Relaxed structures from a DFT study of Cl on C's site next to a vacancy of C in SiC (P63mc)

They can include metastable forms and reference structures, such as a clean host or a free molecule. Learned potentials proposed many of the starting structures, and made any amorphous part.

A periodic cell (C78ClSi80, net moment 1 μB), relaxed in HSE06:
159
Lattice="-6.1558 10.6622 0 7.6948 -2.6655 -10.0772 -12.3116 -5.3311 0" pbc="T T T"
Si -4.581 -2.702 -10.074
Si -1.543 -2.622 -10.073
Si -3.039 -0.005 -10.065
Si 4.616 2.64 -10.075
Si -1.587 2.664 -10.071
Si 1.499 2.654 -10.068
Si -3.121 5.315 -10.069
Si -0.027 5.319 -10.069
Si -0.086 -5.23 -9.982
Si -5.901 -0.163 -9.978
Si -4.712 2.61 -9.974
Si 2.597 5.041 -9.883
C -6.14 -5.33 -8.199
C -3.056 -5.326 -8.195
C -7.686 -2.665 -8.195
C -4.605 -2.668 -8.184
C 1.547 -2.655 -8.193
C 4.636 -2.665 -8.198
C -1.535 -2.647 -8.179
C -6.13 -0.004 -8.169
C -3.066 0.004 -8.174
C -0.002 0.006 -8.195
C 3.087 0.003 -8.199
C -10.729 2.675 -8.212
C -7.589 2.726 -8.244
C -1.534 2.669 -8.181
C 1.539 2.653 -8.182
C -3.083 5.332 -8.182
C -0.013 5.342 -8.182
C -9.204 0.015 -8.15
C -4.571 2.654 -8.104
C -6.141 5.403 -8.102
Si -4.594 -6.213 -7.569
Si -6.147 -3.56 -7.557
Si -3.063 -3.557 -7.553
Si -7.683 -0.895 -7.554
Si 1.539 -0.881 -7.585
Si 4.632 -0.888 -7.583
Si -9.149 1.831 -7.623
Si 0.003 1.778 -7.555
Si 3.079 1.779 -7.572
Si -1.543 4.449 -7.553
Si 1.527 4.443 -7.568
Si -3.068 7.111 -7.574
Si 0.03 7.115 -7.581
Si 0.006 -3.516 -7.527
Si -4.583 -0.901 -7.524
Si -1.531 -0.882 -7.546
Si -6.137 1.807 -7.539
Si -3.054 1.778 -7.519
Si -7.668 4.455 -7.546
Si -4.616 4.456 -7.535
C -7.693 -6.222 -5.691
C -6.16 -3.555 -5.661
C -3.081 -3.551 -5.657
C -9.233 -3.543 -5.688
C -10.773 -0.884 -5.669
C -7.689 -0.888 -5.669
C -1.54 -0.884 -5.654
C 1.524 -0.891 -5.703
C -12.289 1.776 -5.684
C -9.211 1.793 -5.699
C 0.002 1.781 -5.663
C -10.777 4.45 -5.669
C -1.538 4.443 -5.658
C -3.076 7.108 -5.674
C -4.612 -0.891 -5.642
C -6.15 1.77 -5.644
C -3.064 1.771 -5.631
C -4.619 4.446 -5.642
C -7.7 4.453 -5.646
C -6.169 7.124 -5.643
Si -9.23 0.015 -5.063
Si 3.064 0.006 -5.128
Si -10.753 2.671 -5.061
Si -4.633 7.995 -5.085
Si -1.515 7.988 -5.097
Si -6.167 -5.331 -5.035
Si -10.769 -2.655 -5.05
Si -7.699 -2.665 -5.039
Si -4.622 -2.673 -5.026
Si -1.55 -2.657 -5.027
Si -6.157 -0.001 -5.026
Si -3.072 0 -5.017
Si 0 0.005 -5.047
Si -7.689 2.672 -5.041
Si -4.613 2.662 -5.029
Si -1.532 2.665 -5.028
Si -9.242 5.334 -5.033
Si -6.165 5.336 -5.034
Si -3.077 5.328 -5.042
Si 0.008 5.331 -5.049
C -9.286 -5.35 -3.272
C -10.766 -2.657 -3.169
C -7.72 -2.667 -3.159
C -12.308 0.002 -3.155
C -9.235 0.017 -3.169
C 0 0.001 -3.158
C -13.837 2.651 -3.185
C -10.775 2.669 -3.163
C -7.7 2.67 -3.15
C -3.077 5.326 -3.15
C -4.639 7.978 -3.179
C -4.637 -2.674 -3.138
C -6.164 -0.01 -3.138
C -3.08 -0.007 -3.134
C -4.62 2.662 -3.141
C -1.534 2.664 -3.144
C -12.356 5.329 -3.133
C -9.264 5.335 -3.143
C -6.17 5.332 -3.146
C -7.708 7.996 -3.143
Si -15.4 3.546 -2.856
Si -7.81 -4.464 -2.521
Si -10.768 -4.433 -2.532
Si -12.302 -1.782 -2.523
Si -9.238 -1.755 -2.519
Si -6.186 -1.795 -2.51
Si -3.098 -1.786 -2.505
Si -13.847 0.872 -2.535
Si -10.768 0.896 -2.525
Si -7.699 0.894 -2.52
Si -4.622 0.88 -2.512
Si -1.534 0.884 -2.515
Si -3.076 3.543 -2.518
Si -12.306 3.559 -2.524
Si -9.239 3.558 -2.522
Si -6.162 3.552 -2.516
Si -10.818 6.213 -2.499
Si -7.72 6.216 -2.517
Si -4.625 6.199 -2.532
Si -6.172 8.893 -2.533
C -10.626 -4.418 -0.668
C -4.619 6.154 -0.651
C -6.188 8.91 -0.652
C -12.301 -1.79 -0.629
C -6.196 -1.798 -0.614
C -9.269 -1.676 -0.629
C -13.836 0.849 -0.63
C -10.775 0.906 -0.624
C -7.693 0.901 -0.625
C -4.609 0.878 -0.621
C -1.493 0.875 -0.626
Cl -15.388 3.541 -0.648
C -12.273 3.515 -0.621
C -6.162 3.544 -0.624
C -3.07 3.54 -0.626
C -9.23 3.558 -0.626
C -10.861 6.2 -0.604
C -7.739 6.21 -0.631
C -9.269 8.868 -0.617
Si -14.692 5.984 -0.181
Si -13.835 -2.679 -0.008
Si -10.74 -2.665 -0.018
Si -6.162 -0.006 -0.003
Si -3.057 -0.012 -0.007
Si -7.692 2.669 -0.003
Si -4.618 2.659 -0.008
Si -18.355 5.354 -0.021

A periodic cell (C78ClSi80, charge +2, net moment 1 μB), relaxed in HSE06:
159
Lattice="-6.1558 10.6622 0 7.6948 -2.6655 -10.0772 -12.3116 -5.3311 0" pbc="T T T"
Si -0.032 -5.353 -10.062
Si 1.517 -2.678 -10.076
Si 3.069 0 -10.074
Si -4.651 2.64 -10.058
Si 1.538 2.675 -10.073
Si -3.105 5.314 -10.069
C -6.191 -5.311 -8.198
C -3.092 -5.301 -8.2
C -7.704 -2.668 -8.197
C -4.607 -2.691 -8.194
C -1.536 -2.659 -8.191
C 1.504 -2.678 -8.187
C 4.563 -2.663 -8.196
C -6.085 -0.092 -8.196
C -3.064 -0.012 -8.187
C 0.009 0.016 -8.188
C 3.067 0.001 -8.185
C -9.134 0.088 -8.218
C -4.67 2.631 -8.168
Cl -10.797 2.671 -8.239
C -1.553 2.653 -8.191
C 1.553 2.717 -8.186
C -6.209 5.275 -8.173
C -3.107 5.311 -8.179
C -0.009 5.323 -8.203
Si -8.395 1.879 -7.652
Si -6.176 -3.514 -7.555
Si -3.063 -3.517 -7.553
Si -7.656 -0.899 -7.569
Si -4.578 -0.929 -7.556
Si -1.523 -0.877 -7.557
Si 1.526 -0.89 -7.558
Si 0.009 1.799 -7.56
Si 3.072 1.788 -7.56
Si -1.569 4.407 -7.557
Si 1.6 4.519 -7.559
Si -3.144 7.09 -7.554
Si -4.641 -5.891 -7.453
Si -0.028 -3.577 -7.549
Si 4.588 -0.88 -7.542
Si -3.093 1.759 -7.549
Si -7.773 4.435 -7.483
Si -4.654 4.405 -7.538
Si -0.292 6.958 -7.46
Si -6.118 1.624 -7.438
C -9.127 1.832 -5.751
C -7.694 -6.217 -5.659
C -6.157 -3.552 -5.661
C -3.074 -3.555 -5.661
C -9.227 -3.545 -5.669
C -7.669 -0.887 -5.671
C -4.602 -0.906 -5.66
C -1.53 -0.887 -5.661
C 1.539 -0.886 -5.663
C -10.746 -0.85 -5.676
C -12.308 1.782 -5.664
C -3.06 1.773 -5.658
C 0.014 1.791 -5.665
C -1.53 4.448 -5.668
C -6.154 7.106 -5.661
C -3.076 7.107 -5.666
C -6.085 1.75 -5.563
C -4.615 4.433 -5.647
C -10.774 4.477 -5.65
C -7.687 4.458 -5.608
Si -10.757 -2.639 -5.064
Si -9.19 0.04 -5.082
Si 0.003 0.008 -5.052
Si 3.074 0.01 -5.051
Si -10.709 2.667 -5.098
Si -1.529 2.669 -5.05
Si -4.617 7.998 -5.051
Si -6.18 -5.313 -5.009
Si -7.694 -2.658 -5.034
Si -4.615 -2.669 -5.027
Si -1.535 -2.664 -5.043
Si -12.296 -0.011 -5.031
Si -6.13 -0.023 -5.001
Si -3.076 -0.006 -5.046
Si -13.861 2.676 -5.025
Si -7.638 2.671 -4.993
Si -4.58 2.659 -4.998
Si -6.141 5.339 -5.02
Si -3.077 5.327 -5.037
Si -9.215 5.35 -4.997
C -9.235 -5.334 -3.166
C -10.768 -2.642 -3.176
C -12.306 0.005 -3.155
C -9.221 0.018 -3.176
C -3.094 -0.007 -3.158
C -13.844 2.662 -3.156
C -10.756 2.665 -3.196
C -1.539 2.68 -3.163
C -3.075 5.333 -3.151
C -7.706 7.99 -3.157
C -4.612 7.99 -3.167
C -7.699 -2.673 -3.14
C -4.624 -2.675 -3.139
C -6.155 -0.019 -3.122
C -0.008 0.004 -3.139
C -7.677 2.67 -3.12
C -4.603 2.669 -3.119
C -12.323 5.332 -3.132
C -9.242 5.333 -3.127
C -6.152 5.334 -3.136
Si -10.754 -4.414 -2.589
Si -1.582 0.91 -2.575
Si -6.157 8.85 -2.572
Si -7.714 -4.449 -2.501
Si -12.31 -1.771 -2.535
Si -9.229 -1.76 -2.535
Si -6.164 -1.79 -2.499
Si -3.09 -1.783 -2.524
Si -13.849 0.886 -2.523
Si -10.761 0.893 -2.538
Si -7.689 0.89 -2.511
Si -4.627 0.887 -2.51
Si -15.385 3.547 -2.543
Si -12.301 3.547 -2.53
Si -9.227 3.549 -2.517
Si -6.144 3.56 -2.498
Si -3.077 3.562 -2.512
Si -10.784 6.217 -2.498
Si -7.696 6.215 -2.512
Si -4.613 6.217 -2.519
C -10.791 -4.416 -0.685
C -1.591 0.905 -0.663
C -15.38 3.523 -0.66
C -6.16 8.859 -0.659
C -12.321 -1.775 -0.637
C -9.245 -1.776 -0.63
C -6.182 -1.798 -0.604
C -13.851 0.879 -0.632
C -10.773 0.889 -0.637
C -7.701 0.888 -0.619
C -4.635 0.883 -0.615
C -12.307 3.542 -0.634
C -9.238 3.55 -0.625
C -6.156 3.562 -0.609
C -3.084 3.555 -0.62
C -13.906 6.19 -0.579
C -10.803 6.207 -0.606
C -7.706 6.22 -0.619
C -4.621 6.221 -0.628
C -9.255 8.877 -0.625
Si -0.033 0.003 -0.451
Si -10.787 -2.643 -0.026
Si -12.31 0.003 -0.01
Si -9.238 0.005 -0.006
Si -3.116 -0.015 -0.018
Si -13.83 2.647 -0.002
Si -16.899 2.66 -0.011
Si -10.769 2.661 0
Si -7.696 2.669 0
Si -1.548 2.687 -0.021
Si -15.478 5.274 -0.025
Si -9.25 5.323 -0.002
Si -3.082 5.334 -0.006
Si -7.72 7.99 -0.021

A periodic cell (C78ClSi80, charge +3), relaxed in HSE06:
159
Lattice="-6.1558 10.6622 0 7.6948 -2.6655 -10.0772 -12.3116 -5.3311 0" pbc="T T T"
Si 1.529 -2.624 -10.069
Si 4.631 -2.619 -10.075
Si -6.208 -0.047 -10.051
Si 0.031 -0.029 -10.069
Si 3.09 0.004 -10.075
Si -7.763 2.647 -10.051
Si 0.004 5.334 -10.065
Si 3.06 5.323 -10.074
Si -0.013 -5.305 -10.045
Si -3.063 -0.023 -10.045
Si -4.901 2.504 -9.914
Si -1.258 2.498 -9.945
Si -3.082 5.664 -9.943
C -6.139 -5.32 -8.22
C -3.06 -5.326 -8.222
C -7.708 -2.655 -8.223
C -4.603 -2.651 -8.222
C -1.533 -2.662 -8.197
C 1.544 -2.658 -8.181
C 4.624 -2.649 -8.181
C -9.239 -0.002 -8.187
C -6.166 -0.002 -8.176
C -3.068 0 -8.179
C 0.01 -0.002 -8.182
C 3.093 0.002 -8.181
C -10.774 2.65 -8.223
C -7.704 2.66 -8.176
C -1.53 2.66 -8.153
C 1.541 2.665 -8.189
C -6.152 5.341 -8.179
C 0 5.333 -8.188
C -4.627 2.663 -8.134
C -3.077 5.351 -8.15
Si -4.593 -6.234 -7.636
Si -3.076 -3.552 -7.584
Si -6.156 -3.523 -7.636
Si -7.707 -0.897 -7.554
Si -4.616 -0.887 -7.566
Si 4.648 -0.863 -7.554
Si -9.249 1.771 -7.553
Si 3.088 1.779 -7.562
Si -7.695 4.444 -7.566
Si 1.542 4.442 -7.552
Si 0.006 7.116 -7.561
Si 0 -3.541 -7.547
Si -1.528 -0.895 -7.547
Si 1.557 -0.88 -7.544
Si -6.194 1.757 -7.508
Si -3.073 1.756 -7.529
Si 0.035 1.76 -7.517
Si -4.632 4.463 -7.528
Si -1.518 4.457 -7.538
Si -3.069 7.158 -7.512
C -6.155 -3.477 -5.782
C -10.708 4.406 -5.782
C -3.08 -3.555 -5.688
C -9.226 -3.549 -5.666
C -10.773 -0.889 -5.662
C -7.697 -0.888 -5.657
C -4.608 -0.86 -5.681
C -1.53 -0.89 -5.658
C 1.568 -0.879 -5.652
C -12.307 1.782 -5.666
C -9.237 1.776 -5.657
C -3.073 1.782 -5.654
C -7.667 4.437 -5.681
C -1.536 4.447 -5.66
C -4.608 4.453 -5.652
C -6.151 7.115 -5.657
C -7.618 -6.173 -5.622
C -6.159 1.778 -5.64
C 0.008 1.775 -5.646
C -3.058 7.136 -5.637
Si -5.997 -5.238 -5.21
Si -7.687 -2.669 -5.07
Si -4.623 -2.632 -5.115
Si -10.774 2.675 -5.069
Si -9.21 5.309 -5.115
Si -9.196 -5.316 -5.039
Si -10.764 -2.663 -5.038
Si -1.544 -2.669 -5.047
Si -12.307 0.005 -5.042
Si -9.236 -0.001 -5.043
Si -6.157 -0.002 -5.038
Si -3.071 0.002 -5.04
Si 0.014 -0.005 -5.034
Si -13.817 2.697 -5.033
Si -7.7 2.667 -5.037
Si -4.614 2.671 -5.03
Si -1.535 2.669 -5.033
Si -6.153 5.337 -5.039
Si -3.068 5.345 -5.033
Si -4.614 8.008 -5.031
C -10.77 -2.672 -3.152
C -7.672 -2.709 -3.153
C -4.683 -2.717 -3.202
C -12.319 0.004 -3.155
C -9.237 -0.001 -3.154
C -3.096 -0.028 -3.152
C 0.002 -0.012 -3.15
C -10.802 2.708 -3.153
C -1.545 2.659 -3.153
C -9.314 5.3 -3.203
C -6.193 5.328 -3.151
C -3.087 5.341 -3.151
Si -11.07 6.049 -3.239
C -9.206 -5.344 -3.142
C -6.161 -0.007 -3.149
C -13.849 2.7 -3.139
C -7.706 2.664 -3.149
C -4.622 2.666 -3.149
C -7.723 7.981 -3.15
C -4.629 7.996 -3.148
Si -10.778 -4.443 -2.52
Si -12.316 -1.781 -2.528
Si -9.241 -1.786 -2.524
Si -6.161 -1.781 -2.54
Si -3.117 -1.82 -2.543
Si -13.854 0.887 -2.52
Si -10.786 0.886 -2.525
Si -7.699 0.887 -2.528
Si -4.621 0.887 -2.524
Si -1.546 0.876 -2.53
Si -15.411 3.545 -2.509
Si -9.242 3.551 -2.54
Si -6.163 3.551 -2.522
Si -3.081 3.555 -2.525
Si -7.755 6.209 -2.544
Si -4.64 6.22 -2.527
Si -6.173 8.873 -2.523
Si -7.742 -4.444 -2.434
Si -12.337 3.518 -2.432
C -10.787 -4.444 -0.633
C -12.305 -1.772 -0.641
C -9.225 -1.778 -0.636
C -6.17 -1.761 -0.627
C -13.855 0.88 -0.633
C -10.769 0.898 -0.637
C -7.699 0.886 -0.632
C -4.618 0.893 -0.625
C -1.536 0.894 -0.64
C -15.403 3.549 -0.617
C -12.328 3.523 -0.571
C -9.228 3.535 -0.627
C -6.152 3.55 -0.623
C -3.078 3.554 -0.636
C -13.888 6.223 -0.572
Cl -10.785 6.216 -0.646
C -7.69 6.217 -0.631
C -4.619 6.223 -0.638
C -9.233 8.898 -0.628
C -6.17 8.873 -0.634
Si -10.772 -2.661 -0.019
Si -12.306 0.001 -0.02
Si -9.234 0 -0.005
Si -0.013 -0.012 -0.019
Si -1.534 2.674 -0.024
Si -6.118 5.322 0
Si -3.089 5.326 -0.02

A periodic cell (C78ClSi80, charge -1), relaxed in HSE06:
159
Lattice="-6.1558 10.6622 0 7.6948 -2.6655 -10.0772 -12.3116 -5.3311 0" pbc="T T T"
Si -4.613 -2.667 -10.076
Si -7.713 2.678 -10.06
Si -1.524 2.676 -10.054
Si 1.539 2.667 -10.076
Si 3.039 5.326 -10.075
Si 0.044 -5.333 -10.032
Si -6.405 -0.134 -9.966
Si -2.829 -0.136 -9.967
Si -3.113 5.333 -10.032
Si -4.617 3.335 -9.808
C -6.153 -5.336 -8.216
C -3.068 -5.327 -8.218
C -7.697 -2.679 -8.189
C -4.616 -2.672 -8.19
C -1.537 -2.659 -8.19
C 1.54 -2.665 -8.192
C 4.618 -2.662 -8.215
C -9.239 -0.009 -8.185
C -6.179 -0.02 -8.152
C -3.062 -0.013 -8.154
C 0.004 0.002 -8.186
C 3.064 0.006 -8.22
C -10.772 2.653 -8.213
C -7.699 2.661 -8.178
C -1.534 2.665 -8.168
C 1.538 2.665 -8.186
C 0.004 5.332 -8.189
C -4.618 2.63 -8.098
C -6.189 5.365 -8.147
C -3.038 5.366 -8.146
Si -4.594 -6.229 -7.612
Si -6.156 -3.575 -7.561
Si -3.068 -3.564 -7.562
Si 1.541 -0.893 -7.563
Si 4.598 -0.892 -7.613
Si -9.237 1.772 -7.556
Si 3.071 1.767 -7.56
Si 1.53 4.443 -7.553
Si -7.693 4.451 -7.552
Si -4.613 4.475 -7.609
Si -0.004 7.115 -7.566
Si -0.004 -3.548 -7.541
Si -7.726 -0.917 -7.522
Si -4.618 -0.91 -7.542
Si -1.513 -0.904 -7.53
Si -6.16 1.776 -7.535
Si -3.075 1.779 -7.533
Si 0.003 1.777 -7.547
Si -1.534 4.459 -7.541
Si -3.066 7.121 -7.549
C -7.747 -6.228 -5.762
C -10.718 4.424 -5.76
C -9.243 -3.558 -5.667
C -6.156 -3.597 -5.658
C -3.071 -3.565 -5.668
C -10.778 -0.884 -5.659
C -4.621 -0.914 -5.656
C -1.54 -0.895 -5.651
C 1.524 -0.888 -5.672
C -12.314 1.797 -5.673
C -9.227 1.763 -5.67
C -6.156 1.762 -5.651
C 0.001 1.777 -5.656
C -7.679 4.43 -5.663
C -4.606 4.455 -5.665
C -6.156 7.115 -5.651
C -3.083 7.12 -5.662
C -7.7 -0.918 -5.642
C -3.07 1.768 -5.647
C -1.532 4.448 -5.649
Si -6.154 -5.434 -5.16
Si 3.062 -0.005 -5.054
Si -10.759 2.683 -5.05
Si -9.216 5.317 -5.052
Si -1.55 8.027 -5.05
Si -10.775 -2.66 -5.035
Si -7.693 -2.708 -5.02
Si -4.621 -2.71 -5.024
Si -1.539 -2.674 -5.029
Si -12.312 0.026 -5.039
Si -9.236 -0.003 -5.03
Si -6.158 -0.016 -5.032
Si -3.084 -0.011 -5.03
Si -0.005 0.001 -5.034
Si -7.692 2.655 -5.037
Si -4.613 2.677 -5.049
Si -1.535 2.671 -5.032
Si -6.139 5.328 -5.043
Si -3.079 5.346 -5.042
Si -4.619 8.001 -5.035
C -9.333 -5.326 -3.167
C -6.156 -0.027 -3.155
C -0.033 0.006 -3.151
C -4.604 2.67 -3.155
C -13.83 2.806 -3.181
C -10.779 2.781 -3.186
C -9.139 5.321 -3.163
C -6.124 5.332 -3.15
C -7.689 -2.727 -3.142
C -4.635 -2.746 -3.144
C -10.784 -2.647 -3.149
C -9.243 0.017 -3.145
C -3.095 -0.022 -3.148
C -12.308 0.051 -3.146
C -7.673 2.653 -3.148
C -1.536 2.679 -3.147
Si -12.317 4.37 -3.061
C -3.046 5.377 -3.147
C -7.698 7.993 -3.145
C -4.633 8.001 -3.146
Si -9.219 3.555 -2.55
Si -7.755 -4.565 -2.489
Si -10.814 -4.429 -2.525
Si -9.226 -1.785 -2.513
Si -6.157 -1.821 -2.517
Si -3.099 -1.814 -2.506
Si -12.311 -1.74 -2.525
Si -7.687 0.879 -2.525
Si -4.623 0.881 -2.527
Si -1.561 0.889 -2.524
Si -13.819 1.006 -2.549
Si -10.786 0.989 -2.549
Si -15.402 3.572 -2.549
Si -6.143 3.556 -2.531
Si -3.067 3.581 -2.532
Si -10.717 6.08 -2.483
Si -7.658 6.217 -2.52
Si -4.603 6.228 -2.527
Si -6.17 8.89 -2.523
C -10.787 -4.44 -0.63
C -12.307 -1.763 -0.633
C -9.219 -1.774 -0.627
C -6.153 -1.745 -0.641
C -13.859 0.882 -0.629
C -10.76 0.882 -0.63
C -7.689 0.892 -0.626
C -4.616 0.894 -0.634
C -1.544 0.895 -0.635
Cl -12.314 3.546 -0.602
C -15.42 3.558 -0.624
C -9.207 3.559 -0.624
C -6.148 3.561 -0.635
C -3.077 3.552 -0.638
C -13.927 6.235 -0.61
C -10.696 6.236 -0.606
C -7.684 6.218 -0.621
C -4.617 6.219 -0.624
C -9.242 8.89 -0.622
C -6.171 8.885 -0.63
Si -10.755 -2.658 -0.018
Si -9.209 -0.025 -0.006
Si -6.149 0.002 -0.009
Si -3.08 -0.005 -0.017
Si -0.01 0 -0.013
Si -7.661 2.662 0
Si -4.617 2.665 -0.02
Si -1.534 2.669 -0.019
Si -3.095 5.307 -0.005
Si -7.714 7.999 -0.001

A periodic cell (C78ClSi80, charge +3), relaxed in HSE06:
159
Lattice="-6.1558 10.6622 0 7.6948 -2.6655 -10.0772 -12.3116 -5.3311 0" pbc="T T T"
Si -6.129 -0.01 -10.07
Si 3.071 0.003 -10.075
Si -4.64 2.643 -10.061
Si 1.538 2.678 -10.075
Si -3.098 5.317 -10.074
C -6.189 -5.317 -8.202
C -3.097 -5.299 -8.218
C -7.705 -2.683 -8.199
C -4.608 -2.695 -8.197
C -1.534 -2.656 -8.195
C 1.511 -2.673 -8.19
C 4.568 -2.665 -8.196
C -6.085 -0.105 -8.194
C -3.066 -0.012 -8.188
C 0.008 0.015 -8.19
C 3.068 -0.002 -8.186
C -9.15 0.052 -8.209
C -4.697 2.627 -8.17
Cl -10.775 2.663 -8.237
C -1.561 2.652 -8.193
C 1.547 2.709 -8.187
C -6.188 5.296 -8.196
C -3.107 5.31 -8.184
C -0.01 5.319 -8.201
Si -0.019 -3.558 -7.552
Si -6.173 -3.524 -7.556
Si -3.061 -3.509 -7.556
Si -7.647 -0.932 -7.565
Si -4.571 -0.936 -7.553
Si -1.523 -0.874 -7.558
Si 1.528 -0.887 -7.558
Si 0.002 1.793 -7.56
Si 3.068 1.78 -7.559
Si -1.573 4.404 -7.557
Si -7.75 4.503 -7.561
Si -3.141 7.089 -7.554
Si -4.643 -5.901 -7.459
Si 4.588 -0.883 -7.542
Si -8.456 1.69 -7.5
Si -3.101 1.757 -7.55
Si -4.647 4.404 -7.543
Si 1.578 4.495 -7.55
Si -0.294 6.954 -7.456
Si -6.127 1.591 -7.417
C -7.695 -6.219 -5.658
C -6.154 -3.556 -5.664
C -3.069 -3.564 -5.668
C -9.229 -3.547 -5.668
C -10.752 -0.856 -5.67
C -7.67 -0.891 -5.669
C -4.599 -0.913 -5.66
C -1.53 -0.89 -5.662
C 1.539 -0.888 -5.661
C -12.315 1.78 -5.658
C -9.142 1.814 -5.712
C -3.062 1.77 -5.66
C 0.011 1.787 -5.665
C -7.686 4.417 -5.68
C -4.612 4.428 -5.655
C -1.532 4.446 -5.669
C -10.775 4.467 -5.657
C -6.153 7.102 -5.664
C -3.077 7.106 -5.664
C -6.083 1.744 -5.557
Si -10.762 -2.646 -5.063
Si -9.198 0.012 -5.057
Si 0.001 0.006 -5.052
Si 3.073 0.008 -5.053
Si -10.73 2.666 -5.085
Si -1.531 2.667 -5.052
Si -6.18 -5.316 -5.014
Si -7.692 -2.664 -5.037
Si -4.61 -2.676 -5.029
Si -1.534 -2.667 -5.045
Si -12.303 -0.014 -5.027
Si -6.125 -0.032 -4.997
Si -3.074 -0.009 -5.046
Si -13.868 2.678 -5.018
Si -7.63 2.659 -4.984
Si -4.575 2.658 -4.997
Si -9.215 5.336 -5.02
Si -6.137 5.328 -5.042
Si -3.077 5.327 -5.037
Si -4.615 7.997 -5.046
C -9.233 -5.325 -3.16
C -10.77 -2.637 -3.175
C -12.311 0.009 -3.154
C -9.222 0.018 -3.168
C -3.091 -0.006 -3.159
C -10.759 2.666 -3.192
C -1.541 2.681 -3.165
C -6.157 5.331 -3.154
C -3.077 5.334 -3.151
C -7.703 7.99 -3.159
C -4.606 7.997 -3.154
C -7.695 -2.665 -3.146
C -4.619 -2.676 -3.144
C -6.152 -0.017 -3.123
C -0.008 0.005 -3.134
C -13.851 2.671 -3.141
C -7.677 2.673 -3.122
C -4.602 2.671 -3.121
C -12.317 5.332 -3.137
C -9.232 5.327 -3.146
Si -10.758 -4.406 -2.599
Si -1.583 0.913 -2.576
Si -6.159 8.851 -2.571
Si -7.701 -4.437 -2.523
Si -12.316 -1.766 -2.539
Si -9.228 -1.759 -2.536
Si -6.155 -1.785 -2.506
Si -3.086 -1.782 -2.526
Si -13.854 0.889 -2.52
Si -10.765 0.895 -2.534
Si -7.685 0.89 -2.511
Si -4.622 0.889 -2.511
Si -15.386 3.565 -2.527
Si -12.302 3.55 -2.527
Si -9.226 3.55 -2.518
Si -6.141 3.562 -2.5
Si -3.077 3.564 -2.514
Si -10.776 6.216 -2.508
Si -7.694 6.214 -2.519
Si -4.615 6.217 -2.525
C -10.795 -4.398 -0.683
C -1.588 0.909 -0.662
C -6.159 8.863 -0.655
C -12.328 -1.764 -0.643
C -9.242 -1.767 -0.635
C -6.167 -1.784 -0.614
C -13.858 0.892 -0.63
C -10.775 0.894 -0.637
C -7.697 0.894 -0.622
C -4.629 0.889 -0.617
C -12.307 3.548 -0.632
C -15.381 3.576 -0.596
C -9.236 3.553 -0.628
C -6.153 3.567 -0.612
C -3.083 3.559 -0.622
C -13.877 6.222 -0.6
C -10.797 6.208 -0.612
C -7.704 6.221 -0.624
C -4.618 6.232 -0.629
C -9.25 8.88 -0.627
Si -0.035 0.005 -0.454
Si -15.445 5.371 -0.1
Si -7.708 -2.655 -0.006
Si -10.794 -2.618 -0.041
Si -12.314 0.013 -0.013
Si -9.235 0.015 -0.01
Si -6.17 -0.002 -0.003
Si -3.112 -0.013 -0.019
Si -16.907 2.668 -0.008
Si -10.767 2.664 -0.001
Si -7.693 2.674 -0.002
Si -1.55 2.69 -0.024
Si -9.248 5.324 -0.004
Si -3.083 5.335 -0.009
Si -7.721 7.99 -0.022
